Relaxed structures: amorphous SiO2/HfO2 with an oxide layer of 75% Pa and 25% Ta

Each slab has the added oxide between SiO2 below and HfO2 above. Learned potentials melted, quenched and relaxed it. DFT then relaxed only its middle, for up to 12 steps.

A slab (Hf24O116Pa6Si24Ta2), relaxed in r2SCAN:
172
Lattice="10.5 0 0 0 10.5 0 0 0 30" pbc="T T F"
O 3.78 10.468 5.246
O 1.109 0.936 5.325
O 9.047 0.356 5.536
O 6.567 9.819 5.505
O 8.426 7.992 5.663
Si 2.573 0.771 6.006
Si 8.095 9.594 6.037
Si 10.237 1.318 6.16
O 10.096 2.97 6.17
O 6.473 6.124 6.162
Si 5.128 10.182 6.17
O 3.135 2.263 6.344
O 8.878 5.301 6.409
Si 7.968 6.648 6.519
O 5.051 3.951 6.69
O 5.435 1.147 6.852
Si 4.541 2.48 7.14
Si 9.962 4.317 7.132
O 4.681 8.892 7.055
Si 5.628 5.337 7.313
O 0.673 5.413 7.412
O 2.347 10.496 7.441
O 8.275 9.634 7.65
O 10.433 0.871 7.715
O 2.32 7.533 7.83
O 4.578 6.407 7.92
O 7.896 7.128 8.088
Si 3.906 7.888 8.069
Si 0.96 6.769 8.306
O 10.276 7.886 8.293
Si 1.273 0.52 8.546
O 6.603 4.826 8.511
O 9.624 3.639 8.579
Si 8.754 8.41 8.602
O 4.354 2.448 8.747
O 1.807 1.918 9.181
Si 7.978 4.06 9.26
O 4.131 8.608 9.495
O 1.036 9.902 9.672
Si 3.11 2.687 9.782
O 1.239 6.335 9.847
O 2.802 4.252 10.043
O 7.494 2.685 10.094
O 8.43 8.715 10.103
O 8.221 4.814 10.732
Si 2.365 5.63 10.793
O 3.719 6.535 10.96
Si 3.903 8.137 11.02
O 3.366 2.018 11.241
Si 1.189 9.636 11.265
Si 7.638 3.48 11.542
O 2.526 8.79 11.588
Si 8.757 8.735 11.661
O 10.342 8.951 11.842
O 5.2 8.61 11.872
O 1.268 0.542 11.991
O 7.679 9.816 12.23
O 6.2 3.698 12.29
O 1.75 5.564 12.272
Si 2.203 1.779 12.364
O 8.363 7.395 12.468
O 1.219 2.997 12.595
O 8.597 2.897 12.75
Si 6.229 9.41 12.832
O 5.613 0.303 13.343
O 3.039 1.343 13.702
Hf 0.93 4.592 13.745
O 9.68 5.612 13.848
Si 5.829 3.828 13.86
O 4.593 4.735 14.205
O 6.485 8.434 14.153
Si 8.598 3.064 14.386
Pa 8.489 7.063 14.529
O 7.324 4.212 14.601
O 5.479 2.458 14.703
Ta 4.422 0.728 14.767
O 0.753 0.527 14.926
O 9.445 8.967 14.899
O 4.1 9.382 14.851
O 10.098 3.31 14.972
O 2.258 3.403 14.987
O 8.047 1.897 15.377
O 1.539 5.742 15.413
O 4.146 6.73 15.443
Ta 5.216 8.093 15.721
Si 0.133 9.725 15.707
Hf 3.398 4.863 15.898
O 1.227 8.582 16.074
Pa 1.243 2.053 16.276
O 6.869 7.081 16.275
O 5.554 0.623 16.49
O 3.088 0.913 16.539
O 9.52 6.659 16.512
Pa 6.584 2.557 16.808
O 4.809 3.873 17.02
Hf 1.008 6.878 16.979
O 10.361 0.105 17.115
O 4.488 8.648 17.404
O 2.273 3.528 17.49
O 7.851 4.117 17.508
O 8.28 9.107 17.506
O 2.866 6.262 17.649
Hf 4.231 0.109 18.233
Pa 8.13 7.099 18.192
O 7.817 1.77 18.587
O 5.174 2.017 18.738
O 0.364 8.149 18.656
O 10.414 5.213 18.8
O 10.397 2.157 18.853
Hf 3.741 3.436 18.918
O 6.171 7.538 18.928
Pa 8.965 10.446 18.907
Hf 4.096 7.164 18.988
O 6.094 10.212 19.013
Hf 8.915 3.69 19.178
O 4.751 5.208 19.241
O 2.744 1.366 19.318
O 3.255 9.083 19.485
O 7.923 5.596 19.745
O 8.341 8.485 19.934
O 2.262 3.76 20.31
O 2.435 6.722 20.262
Hf 1.161 1.988 20.397
Pa 1.351 8.591 20.42
Hf 6.334 1.602 20.477
Hf 0.932 5.288 20.51
O 7.46 3.362 20.565
Hf 6.188 5.084 20.639
Hf 6.428 8.939 20.555
O 0.254 0.049 20.653
O 7.845 0.257 20.786
O 5.003 3.393 21.021
O 10.264 3.591 21.013
O 10.489 7.049 21.098
O 5.21 7.105 21.068
O 5.108 0.051 21.166
O 1.024 1.787 22.688
O 6.277 1.788 22.694
O 1.028 5.283 22.686
O 6.277 5.289 22.694
O 1.026 8.784 22.688
O 6.28 8.784 22.692
O 3.752 1.79 22.89
O 8.998 1.788 22.881
O 3.75 5.291 22.888
O 9 5.291 22.881
O 3.749 8.792 22.89
O 9.002 8.788 22.882
Hf 4.866 0.04 23.181
Hf 10.115 0.04 23.17
Hf 4.866 3.542 23.178
Hf 10.114 3.539 23.168
Hf 4.864 7.042 23.18
Hf 10.116 7.039 23.169
Hf 2.279 1.789 24.274
Hf 7.532 1.787 24.276
Hf 2.278 5.287 24.274
Hf 7.533 5.289 24.275
Hf 2.276 8.788 24.275
Hf 7.534 8.786 24.276
O 0.986 0.039 24.643
O 0.985 3.54 24.642
O 0.984 7.039 24.643
O 6.238 7.044 24.65
O 3.425 0.04 24.705
O 6.239 0.038 24.65
O 8.681 0.038 24.697
O 3.426 3.539 24.702
O 6.238 3.542 24.651
O 8.679 3.539 24.694
O 3.424 7.039 24.703
O 8.681 7.037 24.699

A slab (Hf24O116Pa6Si24Ta2), relaxed in r2SCAN:
172
Lattice="10.5 0 0 0 10.5 0 0 0 30" pbc="T T F"
O 0.8 4.905 5.319
O 2.121 7.28 5.303
O 3.674 9.359 5.608
O 4.831 1.484 5.712
O 0.813 2.128 5.664
O 10.127 7.461 5.674
O 3.021 3.514 5.78
Si 0.868 6.426 5.886
O 6.137 9.443 5.943
Si 1.425 3.586 6.067
O 0.05 10.174 6.077
Si 4.831 10.38 6.186
Si 3.241 7.932 6.274
Si 4.372 2.923 6.468
O 5.405 4.219 6.453
O 4.287 6.705 6.459
Si 9.913 8.779 6.627
O 6.742 6.724 6.695
Si 0.687 0.964 6.814
Si 6.857 8.357 6.939
O 8.355 8.876 6.857
Si 5.452 5.758 7.066
O 1.055 6.288 7.505
O 2.126 0.716 7.557
O 1.073 3.748 7.643
O 2.691 8.242 7.792
O 4.603 10.493 7.779
O 10.264 1.556 8.038
O 4.023 2.496 8.011
O 0.096 8.623 8.09
Si 3.498 0.993 8.409
Si 1.317 7.613 8.395
O 6.269 8.581 8.425
O 5.309 5.519 8.673
Si 0.381 2.865 8.797
O 7.567 0.664 8.927
O 6.859 3.267 9.137
Si 6.846 9.766 9.44
Si 7.966 2.155 9.649
O 9.384 3.049 9.568
Si 6.324 4.707 9.705
O 1.513 2.576 9.855
O 3.389 0.768 10.018
O 1.333 7.692 10.029
O 7.638 5.581 10.209
O 5.564 10.083 10.346
O 7.745 8.933 10.52
O 0.945 10.361 10.848
O 5.442 4.415 11.032
Si 4.159 10.239 11.04
O 7.75 1.72 11.202
Si 1.487 8.884 11.156
O 3.156 8.977 11.343
Si 8.345 5.694 11.696
O 9.957 5.724 11.733
Pa 1.45 1.831 11.88
O 5.49 7.816 11.876
Si 7.021 8.38 11.875
O 1.098 3.828 12.054
O 2.262 6.186 12.247
O 7.87 7.096 12.377
O 4.457 0.376 12.473
Si 0.881 5.338 12.495
Si 5.975 4.201 12.553
O 7.599 4.512 12.586
O 0.894 8.544 12.665
O 9.881 1.888 12.758
O 3.212 2.549 13
O 5.85 2.621 12.969
O 7.188 9.508 13.041
Pa 8.113 1.196 13.231
Pa 4.03 7.032 13.259
Si 4.505 1.723 13.396
O 5.097 5.188 13.469
O 1.529 0.444 13.553
Si 0.59 9.683 13.84
O 0.626 5.32 14.11
O 9.516 10.044 14.077
O 9.513 7.379 14.332
O 2.785 7.03 14.821
O 4.861 1.212 14.867
O 5.612 7.746 14.852
O 7.717 2.176 15.041
Pa 7.909 8.373 15.058
O 1.103 9.039 15.272
Pa 0.635 6.765 15.576
O 7.203 10.144 15.762
O 9.797 3.262 16.054
O 5.998 3.422 16.152
O 7.936 5.505 16.248
O 2.709 3.458 16.301
Hf 6.089 1.256 16.414
O 4.035 9.37 16.405
Ta 8.02 3.67 16.53
O 1.315 0.96 16.805
O 4.369 6.072 16.787
O 9.475 7.653 16.794
Ta 5.044 7.785 16.841
Hf 2.178 9.695 16.917
O 6.918 7.72 17.099
Hf 4.436 4.144 17.185
O 0.682 5.35 17.208
Pa 1.015 2.95 17.268
O 7.624 2.063 17.631
O 4.483 1.791 17.652
O 1.745 7.878 17.683
Hf 8.413 6.569 18.081
O 8.716 4.51 18.412
O 5.779 4.275 18.656
O 2.812 4.677 18.693
O 6.536 10.471 18.66
O 4.909 8.122 18.754
O 9.62 9.867 18.805
O 3.062 10.329 18.816
Hf 1.46 6.256 18.916
Si 3.678 1.348 18.979
O 10.038 2.288 19.008
Hf 8.36 0.871 19.108
O 2.265 2.179 19.148
O 10.1 6.894 19.444
O 7.71 7.71 19.678
Hf 6.19 9.069 20.007
O 4.444 2.107 20.234
Hf 9.382 3.735 20.252
O 2.576 7.107 20.253
Hf 9.551 8.695 20.34
O 7.841 2.325 20.434
Hf 6.16 3.578 20.413
Hf 2.818 3.671 20.434
Hf 2.738 8.991 20.431
O 0.882 4.548 20.619
O 7.773 4.818 20.898
O 0.898 9.632 20.872
O 7.985 10.038 20.851
O 4.453 4.665 20.962
O 4.493 9.812 20.951
O 2.655 3.506 22.528
O 6.152 3.508 22.53
O 9.653 3.503 22.532
O 2.654 8.755 22.544
O 6.152 8.756 22.544
O 9.653 8.752 22.542
O 2.654 0.781 22.731
O 6.157 0.781 22.733
O 9.654 0.775 22.736
O 2.653 6.033 22.729
O 6.159 6.033 22.733
O 9.656 6.031 22.729
Hf 0.904 4.918 23.014
Hf 4.405 4.921 23.014
Hf 7.907 4.918 23.017
Hf 0.906 10.166 23.027
Hf 4.404 10.168 23.027
Hf 7.903 10.166 23.029
Hf 2.655 2.257 24.113
Hf 6.155 2.256 24.114
Hf 9.655 2.252 24.116
Hf 2.655 7.499 24.123
Hf 6.157 7.502 24.125
Hf 9.656 7.499 24.123
O 0.905 1.108 24.546
O 4.405 1.109 24.544
O 7.905 1.107 24.549
O 0.907 3.547 24.484
O 4.401 3.549 24.485
O 7.901 3.545 24.486
O 0.904 6.353 24.544
O 4.405 6.354 24.543
O 7.91 6.352 24.547
O 0.905 8.794 24.499
O 4.403 8.794 24.499
O 7.9 8.793 24.5

A slab (Hf24O116Pa6Si24Ta2), relaxed in r2SCAN:
172
Lattice="10.5 0 0 0 10.5 0 0 0 30" pbc="T T F"
O 8.537 1.519 5.47
O 7.627 9.33 5.507
O 7.318 6.586 5.572
O 8.149 4.062 5.745
O 9.685 7.836 5.702
O 0.241 3.421 5.813
O 1.026 5.926 5.976
Si 9.214 2.897 6.129
O 5.529 4.662 6.117
Si 8.112 7.9 6.137
Si 7.677 0.293 6.201
Si 7.079 5.138 6.307
O 2.837 4.144 6.364
O 6.146 0.677 6.634
Si 1.261 4.443 6.614
Si 0.442 7.311 6.555
O 1.574 8.473 6.821
Si 4.309 4.074 7.043
O 4.557 2.524 7.355
O 8.451 0.153 7.619
O 9.367 2.627 7.727
O 7.882 7.853 7.758
O 7.405 5.312 7.898
Si 5.653 1.527 7.954
O 10.353 6.924 8.006
O 3.285 7.091 8.119
O 0.984 4.418 8.234
Si 2.449 8.462 8.204
Si 8.473 1.536 8.487
O 4.376 4.827 8.477
O 7.002 2.208 8.557
O 3.362 9.729 8.552
Si 7.291 6.694 8.747
O 5.745 7.101 8.895
Si 4.351 6.326 9.053
O 5.136 0.767 9.246
Si 0.118 7.498 9.529
O 1.476 8.366 9.49
O 9.419 0.912 9.707
Si 3.809 0.121 9.827
Si 0.58 4.54 9.809
O 9.573 8.624 10.127
O 2.825 1.366 10.185
O 9.705 3.811 10.302
O 0.388 6.096 10.303
O 7.838 6.614 10.253
O 7.274 10.316 10.414
Si 8.921 10.055 10.512
O 1.79 3.817 10.62
O 3.963 6.087 10.607
Si 2.88 2.72 11.072
O 4.331 3.453 11.061
O 4.083 9.754 11.161
O 7.89 2.306 11.547
Si 4.598 4.964 11.62
Si 6.978 6.7 11.649
Si 9.246 3.164 11.724
O 5.842 7.86 11.662
Si 7.414 0.762 11.795
O 6.185 5.282 11.776
O 8.844 10.433 12.133
Si 4.53 8.609 12.22
O 10.49 2.291 12.307
O 2.613 2.245 12.631
O 6.082 0.846 12.671
O 8.043 7.034 12.788
O 3.242 7.83 12.771
O 8.97 4.261 12.898
O 3.896 5.037 13.072
Si 1.162 2.278 13.413
O 4.979 9.214 13.733
O 1.056 0.909 14.238
Si 8.555 7.242 14.304
Pa 4.803 0.774 14.404
O 1.112 3.572 14.404
O 10.018 6.537 14.53
O 4.758 2.797 14.725
O 8.539 8.778 14.729
Hf 3.38 8.094 14.793
Pa 9.495 4.453 14.927
O 2.14 6.457 14.959
Pa 3.627 4.749 15.108
O 2.982 10.074 15.226
O 7.683 6.237 15.283
O 4.764 6.77 15.257
O 6.612 0.709 15.423
O 7.97 3.267 15.706
Ta 1.112 0.172 16.002
O 9.726 0.742 16.116
O 5.498 4.652 16.361
O 0.452 8.851 16.389
Pa 8.23 9.858 16.534
Pa 6.284 2.64 16.84
O 10.081 4.984 16.828
Hf 6.247 6.587 16.75
O 6.666 8.556 16.767
Pa 1.135 6.783 16.89
O 2.909 7.99 16.91
O 4.537 1.501 16.952
O 2.772 4.956 16.975
O 1.868 1.391 17.082
O 7.365 0.78 17.91
O 7.513 6.236 18.276
O 4.946 6.699 18.542
O 7.744 3.28 18.577
O 5.123 3.435 18.646
O 10.289 6.674 18.636
Hf 3.373 1.184 18.701
O 2.203 9.99 18.666
O 9.843 10.364 18.719
O 4.746 10.048 18.774
O 10.295 3.169 18.926
O 2.324 6.585 18.871
O 2.564 3.113 18.954
Hf 8.965 4.993 18.964
Hf 3.492 8.403 19.012
Hf 8.906 1.567 19.137
Hf 3.536 4.872 19.078
O 7.213 8.555 19.992
Hf 6.316 6.788 20.155
Hf 0.741 10.033 20.21
Hf 6.111 10.187 20.247
Ta 1.111 3.07 20.318
Hf 6.259 3.256 20.295
O 1.967 1.329 20.399
O 7.351 1.409 20.438
O 7.404 4.996 20.44
Hf 0.877 6.748 20.376
O 2.101 8.418 20.515
O 4.758 1.495 20.553
O 2.034 4.809 20.564
O 4.806 4.948 20.688
O 10.031 5.01 20.709
O 4.782 8.332 20.695
O 10.079 1.482 20.793
O 10.118 8.387 20.785
O 0.698 3.171 22.378
O 5.945 3.175 22.358
O 0.696 6.675 22.381
O 5.943 6.68 22.36
O 0.697 10.178 22.38
O 5.943 10.186 22.356
O 3.416 3.178 22.562
O 8.67 3.172 22.566
O 3.414 6.679 22.558
O 8.671 6.676 22.568
O 3.414 10.179 22.56
O 8.67 10.175 22.564
Hf 4.533 1.429 22.84
Hf 4.532 4.929 22.841
Hf 4.531 8.43 22.839
Hf 9.788 1.424 22.86
Hf 9.785 4.924 22.863
Hf 9.786 8.427 22.863
Hf 7.193 3.174 23.947
Hf 7.193 6.677 23.947
Hf 7.194 10.178 23.945
Hf 1.952 3.175 23.96
Hf 1.952 6.676 23.961
Hf 1.952 10.177 23.961
O 0.657 1.428 24.338
O 5.901 1.433 24.317
O 0.655 4.926 24.337
O 5.9 4.931 24.314
O 0.657 8.428 24.338
O 5.901 8.436 24.31
O 3.101 1.425 24.378
O 8.343 1.423 24.379
O 3.1 4.928 24.376
O 8.339 4.924 24.378
O 3.101 8.427 24.377
O 8.341 8.427 24.38

A slab (Hf24O116Pa6Si24Ta2), relaxed in r2SCAN:
172
Lattice="10.5 0 0 0 10.5 0 0 0 30" pbc="T T F"
O 0.289 7.352 5.391
O 8.168 8.371 5.39
O 5.524 9.154 5.521
O 7.539 0.433 5.55
O 8.546 5.795 5.599
O 2.95 8.216 5.596
O 7.878 3.098 5.925
Si 9.219 7.242 5.924
Si 7.068 9.426 5.992
O 3.415 0.221 6.252
O 9.895 1.526 6.319
O 10.325 4.081 6.296
Si 1.636 7.568 6.318
Si 4.06 9.236 6.251
Si 8.265 1.59 6.427
O 1.94 2.366 6.445
Si 8.732 4.411 6.418
Si 0.412 2.685 6.861
O 2.099 6.208 7.091
Si 2.875 1.327 7.296
O 9.375 7.399 7.542
O 1.203 8.597 7.508
O 7.112 9.356 7.624
O 4.313 8.902 7.802
O 4.19 2.051 7.942
O 7.849 1.303 8.006
O 8.316 4.594 7.962
Si 10.303 8.498 8.305
O 9.588 9.929 8.255
O 1.874 0.763 8.486
O 0.317 2.795 8.49
O 5.764 4.244 8.491
O 3.12 4.274 8.516
Si 2.657 5.803 8.565
Si 8.041 10.284 8.591
Si 4.426 3.384 8.844
O 3.954 6.67 9.021
Si 7.291 4.303 9.18
Si 4.077 8.243 9.265
Si 0.991 1.727 9.487
O 1.608 6.132 9.758
O 0.051 8.153 9.857
O 2.679 8.599 10.025
O 7.441 2.918 10.071
O 7.48 10.105 10.076
O 5.361 8.501 10.225
O 7.796 5.403 10.32
O 0.024 0.828 10.42
O 4.441 3.04 10.415
O 1.681 2.779 10.514
Si 1.45 7.6 10.481
O 4.976 0.484 10.616
Si 6.075 9.803 10.834
Si 4.687 1.847 11.445
O 10.2 4.561 11.369
Si 7.476 2.508 11.644
Si 8.69 5.121 11.668
Si 0.937 3.528 11.752
Si 10.064 0.988 11.984
O 8.479 1.319 11.983
O 1.341 7.548 12.077
O 6.047 2.143 12.262
O 7.88 3.866 12.443
O 6.495 9.754 12.403
O 3.528 1.724 12.548
O 0.273 2.314 12.612
O 2.143 4.195 12.556
O 10.379 10.177 12.831
O 8.493 6.107 12.919
O 2.992 9.728 12.976
Si 3.321 0.642 13.738
Pa 1.292 8.854 13.772
O 3.833 5.573 14.014
Si 2.599 4.551 14.057
O 5.052 8.294 14.164
Ta 6.213 9.716 14.255
Hf 7.739 4.962 14.452
O 4.668 0.474 14.635
O 1.976 0.844 14.619
O 1.262 5.272 14.659
O 10.437 7.773 14.734
O 8.871 3.3 14.843
O 7.562 8.672 15.036
O 2.924 3.287 15.082
O 6.19 3.665 15.146
O 7.182 0.805 15.282
O 6.453 6.266 15.45
Hf 4.382 6.87 15.435
O 2.392 7.57 15.512
O 8.97 5.835 15.849
Ta 8.331 2.037 16.038
Hf 1.527 1.956 16.317
Pa 0.678 6.398 16.251
O 9.972 1.162 16.398
Pa 4.778 3.341 16.59
O 4.101 5.233 16.719
O 0.803 3.849 16.815
Pa 7.746 7.415 16.785
O 4.817 8.512 16.781
O 1.668 10.179 16.881
O 3.345 1.836 17.23
O 10.027 8.159 17.281
O 7.583 3.083 17.454
O 7.489 9.25 17.561
Pa 3.69 9.715 17.969
Pa 0.168 9.987 18.299
O 1.287 5.918 18.421
O 0.867 1.844 18.479
O 6.239 6.252 18.471
O 8.793 6.059 18.6
O 2.638 8.037 18.576
O 5.544 0.806 18.668
Hf 0.677 4.021 18.791
O 5.354 3.607 18.851
O 8.796 0.463 18.97
Hf 7.362 4.515 19.036
Hf 6.913 9.915 19.301
O 2.156 10.332 19.355
O 9.366 3.594 19.495
O 5.119 8.86 19.55
O 0.16 8.339 19.945
O 2.162 3.554 19.971
Hf 1.887 6.965 20.08
Hf 5.486 2.107 20.222
Hf 5.628 7.043 20.218
Hf 1.976 1.638 20.328
Hf 9.118 7.046 20.328
O 7.51 8.301 20.316
Hf 8.867 1.899 20.407
O 7.202 3.154 20.537
O 3.757 6.311 20.693
O 3.833 1.098 20.846
O 0.25 5.842 20.823
O 7.275 5.799 20.814
O 7.115 0.733 20.857
O 0.149 0.921 20.869
O 1.989 1.938 22.478
O 5.486 1.935 22.476
O 8.989 1.933 22.476
O 1.982 7.187 22.472
O 5.489 7.184 22.474
O 8.991 7.184 22.474
O 1.987 4.66 22.667
O 5.489 4.659 22.668
O 8.989 4.655 22.663
O 1.989 9.912 22.669
O 5.488 9.908 22.666
O 8.989 9.908 22.665
Hf 0.239 0.528 22.959
Hf 3.739 0.529 22.96
Hf 7.239 0.526 22.958
Hf 0.237 5.778 22.956
Hf 3.738 5.776 22.955
Hf 7.24 5.775 22.956
Hf 1.988 3.193 24.06
Hf 5.488 3.191 24.059
Hf 8.988 3.191 24.058
Hf 1.987 8.441 24.056
Hf 5.488 8.441 24.056
Hf 8.989 8.44 24.057
O 0.238 1.9 24.431
O 3.739 1.901 24.433
O 7.238 1.899 24.428
O 0.238 7.149 24.43
O 7.24 7.149 24.426
O 3.734 7.151 24.423
O 0.236 4.342 24.485
O 3.737 4.343 24.485
O 7.24 4.342 24.486
O 0.237 9.592 24.486
O 3.739 9.591 24.485
O 7.237 9.591 24.485

A slab (Hf24O116Pa6Si24Ta2), relaxed in r2SCAN:
172
Lattice="10.5 0 0 0 10.5 0 0 0 30" pbc="T T F"
O 8.62 4.161 5.316
O 5.714 4.137 5.508
O 0.747 5.16 5.474
O 2.702 7.331 5.601
O 5.277 7.773 5.788
O 3.892 2.138 5.936
O 7.341 6.293 5.925
Si 7.195 4.681 5.986
Si 10.064 4.243 6.136
O 3.81 9.864 6.113
O 3.202 4.806 6.224
Si 2.022 5.938 6.191
Si 4.367 3.67 6.359
Si 3.845 8.242 6.356
O 0.061 2.708 6.485
Si 6.628 7.547 6.642
O 7.486 8.92 6.574
O 9.301 0.423 6.754
Si 3.911 0.792 6.894
Si 8.727 9.537 7.405
O 7.202 4.192 7.524
O 9.757 8.275 7.487
Si 9.943 1.676 7.609
O 9.688 4.899 7.587
O 1.394 6.51 7.573
O 2.667 0.768 7.904
O 5.21 1.019 7.89
O 4.679 3.568 7.948
O 3.847 7.892 7.96
O 6.277 7.185 8.209
Si 0.535 7.675 8.294
Si 8.517 4.153 8.444
O 1.433 8.998 8.538
O 8.979 2.593 8.56
O 0.371 0.977 8.74
Si 1.675 0.043 8.941
Si 5.148 2.332 8.877
O 8.257 10.079 8.856
Si 4.896 7.31 9.066
O 0.158 6.857 9.657
O 8.555 5.09 9.769
O 3.901 2.031 9.878
O 6.396 2.767 9.856
O 4.051 6.203 9.874
O 5.165 8.467 10.179
O 8.323 7.722 10.261
Si 8.393 9.373 10.349
O 2.265 0.046 10.421
Si 9.239 6.403 10.411
Si 3.394 1.035 11.047
O 9.847 9.765 10.984
O 1.895 4.466 11.127
Pa 2.241 6.408 11.154
O 7.139 9.797 11.252
Si 6.295 3.227 11.449
Si 5.587 9.362 11.447
O 4.681 0.19 11.496
O 4.767 3.673 11.71
O 1.408 8.226 11.823
O 7.108 4.58 11.871
O 9.857 6.135 11.895
O 2.708 1.81 12.266
Si 0.21 9.247 12.296
O 6.756 2.083 12.479
Hf 3.13 3.686 12.63
O 5.261 8.622 12.858
O 2.985 5.816 12.96
O 9.6 8.414 13.145
O 0.788 10.347 13.289
Si 6.97 5.15 13.401
Si 9.4 6.841 13.356
O 7.855 6.488 13.478
O 5.484 5.669 13.748
O 6.88 10.309 14.123
O 9.404 1.849 14.448
O 7.407 3.999 14.449
O 3.882 3.57 14.516
O 10.345 6.244 14.483
Pa 7.314 1.865 14.562
Ta 5.264 9.503 14.591
O 4.311 0.544 14.738
Hf 0.397 0.777 14.987
O 3.817 8.095 15.176
Pa 4.073 5.727 15.289
O 2.01 5.589 15.439
O 1.819 1.998 15.539
Si 0.711 6.489 15.836
O 8.546 7.703 15.838
O 1.297 8.027 16.016
Pa 3.742 2.207 16.259
O 5.814 2.256 16.279
O 7.764 0.723 16.447
O 6.029 6.188 16.429
O 6.025 9.143 16.377
Si 2.837 8.305 16.534
O 10.446 0.032 16.729
Ta 7.131 7.628 16.845
O 3.7 4.29 16.99
O 3.107 9.794 17.096
O 0.043 5.98 17.21
O 3.287 6.964 17.372
Pa 6.712 0.709 18.127
O 4.466 1.53 18.374
O 8.665 1.839 18.599
O 7.63 7.167 18.635
Pa 10.258 0.303 18.764
O 1.657 1.373 18.752
O 1.558 4.037 18.837
Hf 3.352 5.298 18.78
O 8.306 9.678 18.8
O 5.163 4.152 19.036
O 1.437 9.3 19.006
O 5.133 9.603 19.019
O 8.511 4.557 19.108
Hf 10.492 5.361 19.098
Hf 3.226 10.457 19.109
Hf 6.649 5.494 19.532
O 4.795 6.586 19.515
O 1.853 6.398 19.68
O 6.662 1.714 20.084
O 9.981 6.988 20.184
Hf 1.588 2.731 20.408
Hf 4.911 2.731 20.446
Hf 8.562 2.915 20.364
Hf 8.365 8.257 20.408
O 10.278 1.657 20.532
Hf 1.257 8.069 20.524
Hf 5.191 8.255 20.524
O 3.302 1.467 20.676
O 3.269 4.113 20.831
O 3.25 9.085 20.836
O 10.343 4.136 20.88
O 10.136 9.398 20.905
O 6.787 4.079 20.994
O 6.86 6.886 20.952
O 6.792 9.437 21.012
O 1.508 2.956 22.581
O 5.007 2.962 22.579
O 8.515 2.956 22.581
O 1.511 8.205 22.589
O 5.01 8.21 22.587
O 8.519 8.205 22.59
O 1.507 0.233 22.784
O 5.009 0.235 22.779
O 8.511 0.232 22.783
O 1.51 5.484 22.782
O 5.011 5.488 22.774
O 8.512 5.485 22.779
Hf 3.26 4.373 23.063
Hf 6.76 4.375 23.062
Hf 10.261 4.371 23.067
Hf 3.257 9.622 23.071
Hf 6.759 9.623 23.071
Hf 10.261 9.62 23.075
Hf 1.508 1.711 24.169
Hf 5.008 1.711 24.163
Hf 8.509 1.709 24.167
Hf 1.511 6.957 24.173
Hf 5.012 6.958 24.169
Hf 8.514 6.955 24.172
O 3.257 3.006 24.538
O 6.757 3.005 24.533
O 10.258 3.005 24.543
O 3.259 8.254 24.545
O 6.762 8.254 24.543
O 3.259 0.565 24.593
O 6.757 0.565 24.591
O 10.257 0.563 24.597
O 3.264 5.811 24.591
O 6.761 5.812 24.59
O 10.26 5.81 24.595
O 10.264 8.252 24.552
